Relaxed surfaces of Ti3Ru3AuPt (P2/m)

Miller indices refer to the conventional cell with roughly a = 4.4 Å, b = 3.1 Å, c = 17.6 Å, beta = 95.7°. A slab's termination, or an adsorbate's site, needn't be the most stable one. Unless it was free, the lattice is the bulk crystal's, which may come from another functional.

A (001) slab (2 Au, 2 Pt, 6 Ru and 6 Ti atoms), relaxed in r2SCAN:
16
Lattice="3.0964 0 0 0 4.422 0 0 0 29.8544" pbc="T T F"
Au 0 1.515 7.293
Pt 1.548 3.715 7.545
Ti 0 3.293 9.538
Ru 1.548 1.108 9.686
Ti 0 1.104 11.694
Ru 1.548 3.318 11.722
Ru 1.548 1.107 13.867
Ti 0 3.317 13.854
Ti 0 1.105 16
Ru 1.548 3.315 15.988
Ru 1.548 1.104 18.132
Ti 0 3.318 18.16
Ru 1.548 3.314 20.169
Ti 0 1.129 20.316
Pt 1.548 0.707 22.309
Au 0 2.907 22.561

A (001) slab with H added as an adsorbate (8 Au, 1 H, 8 Pt, 24 Ru and 24 Ti atoms), relaxed in r2SCAN with the first 32 atoms held:
65
Lattice="6.1928 4.422 0 -6.1928 4.422 0 0 0 29.8544" pbc="T T F"
Au 0 1.515 6.043
Au -3.096 5.937 6.043
Au 0 5.937 6.043
Au 3.096 5.937 6.043
Pt -4.645 3.715 6.295
Pt -1.548 3.715 6.295
Pt 1.548 3.715 6.295
Pt 4.645 3.715 6.295
Ti -3.096 3.293 8.288
Ti 0 3.293 8.288
Ti 3.096 3.293 8.288
Ti 0 7.715 8.288
Ru -1.548 1.108 8.436
Ru 1.548 1.108 8.436
Ru -1.548 5.53 8.436
Ru 1.548 5.53 8.436
Ti 0 1.104 10.444
Ti -3.096 5.526 10.444
Ti 0 5.526 10.444
Ti 3.096 5.526 10.444
Ru -4.645 3.318 10.472
Ru -1.548 3.318 10.472
Ru 1.548 3.318 10.472
Ru 4.645 3.318 10.472
Ru -1.548 1.107 12.617
Ru 1.548 1.107 12.617
Ti -3.096 3.317 12.604
Ti 0 3.317 12.604
Ti 3.096 3.317 12.604
Ru -1.548 5.529 12.617
Ru 1.548 5.529 12.617
Ti 0 7.739 12.604
Ti 0.001 1.109 14.75
Ru -4.645 3.317 14.735
Ru -1.549 3.318 14.736
Ru 1.548 3.32 14.734
Ru 4.645 3.318 14.736
Ti -3.098 5.531 14.75
Ti 0.001 5.529 14.752
Ti 3.095 5.529 14.752
Ru -1.552 1.11 16.881
Ru 1.548 1.115 16.865
Ti -3.099 3.327 16.91
Ti -0.002 3.321 16.91
Ti 3.097 3.321 16.91
Ru -1.545 5.532 16.882
Ru 1.548 5.526 16.887
Ti 0.003 7.748 16.91
Ru -1.554 3.326 18.918
Ru 1.547 3.306 18.914
Ru 4.648 3.327 18.916
Ru -4.646 3.398 18.906
Ti -0.001 1.13 19.071
Ti -3.098 5.555 19.071
Ti 0.01 5.556 19.069
Ti 3.083 5.556 19.069
Pt -4.639 5.095 21.148
Pt -1.546 5.109 21.058
Pt 1.547 5.096 21.072
Pt 4.643 5.11 21.056
Au -3.106 2.877 21.3
Au -0.018 2.882 21.296
Au 3.117 2.884 21.299
Au 0.01 7.301 21.296
H -4.621 5.51 22.7

A (001) slab with OH added as an adsorbate (8 Au, 1 H, 1 O, 8 Pt, 24 Ru and 24 Ti atoms), relaxed in r2SCAN with the first 32 atoms held:
66
Lattice="6.1928 4.422 0 -6.1928 4.422 0 0 0 29.8544" pbc="T T F"
Au 0 1.515 6.043
Au -3.096 5.937 6.043
Au 0 5.937 6.043
Au 3.096 5.937 6.043
Pt -4.645 3.715 6.295
Pt -1.548 3.715 6.295
Pt 1.548 3.715 6.295
Pt 4.645 3.715 6.295
Ti -3.096 3.293 8.288
Ti 0 3.293 8.288
Ti 3.096 3.293 8.288
Ti 0 7.715 8.288
Ru -1.548 1.108 8.436
Ru 1.548 1.108 8.436
Ru -1.548 5.53 8.436
Ru 1.548 5.53 8.436
Ti 0 1.104 10.444
Ti -3.096 5.526 10.444
Ti 0 5.526 10.444
Ti 3.096 5.526 10.444
Ru -4.645 3.318 10.472
Ru -1.548 3.318 10.472
Ru 1.548 3.318 10.472
Ru 4.645 3.318 10.472
Ru -1.548 1.107 12.617
Ru 1.548 1.107 12.617
Ti -3.096 3.317 12.604
Ti 0 3.317 12.604
Ti 3.096 3.317 12.604
Ru -1.548 5.529 12.617
Ru 1.548 5.529 12.617
Ti 0 7.739 12.604
Ti 0.001 1.111 14.748
Ru -4.644 3.321 14.735
Ru -1.548 3.321 14.736
Ru 1.549 3.322 14.737
Ru 4.646 3.321 14.736
Ti -3.096 5.533 14.748
Ti 0.001 5.532 14.751
Ti 3.096 5.533 14.751
Ru -1.549 1.114 16.881
Ru 1.549 1.116 16.872
Ti -3.097 3.332 16.911
Ti -0.001 3.326 16.911
Ti 3.102 3.327 16.909
Ru -1.543 5.54 16.881
Ru 1.55 5.538 16.886
Ti 0.005 7.754 16.911
Ru -1.562 3.334 18.909
Ru 1.552 3.327 18.913
Ru 4.647 3.334 18.921
Ru -4.648 3.391 18.932
Ti 0.014 1.125 19.071
Ti -3.107 5.559 19.07
Ti 0.011 5.567 19.061
Ti 3.095 5.563 19.062
Pt -1.528 5.127 21.041
Pt 4.648 5.126 21.047
Pt -4.606 5.108 21.097
Pt 1.553 5.11 21.061
Au -0.022 2.899 21.25
Au -3.087 2.888 21.3
Au 3.146 2.906 21.295
Au 0.015 7.32 21.301
O 1.699 1.327 23.058
H -4.088 5.04 23.573
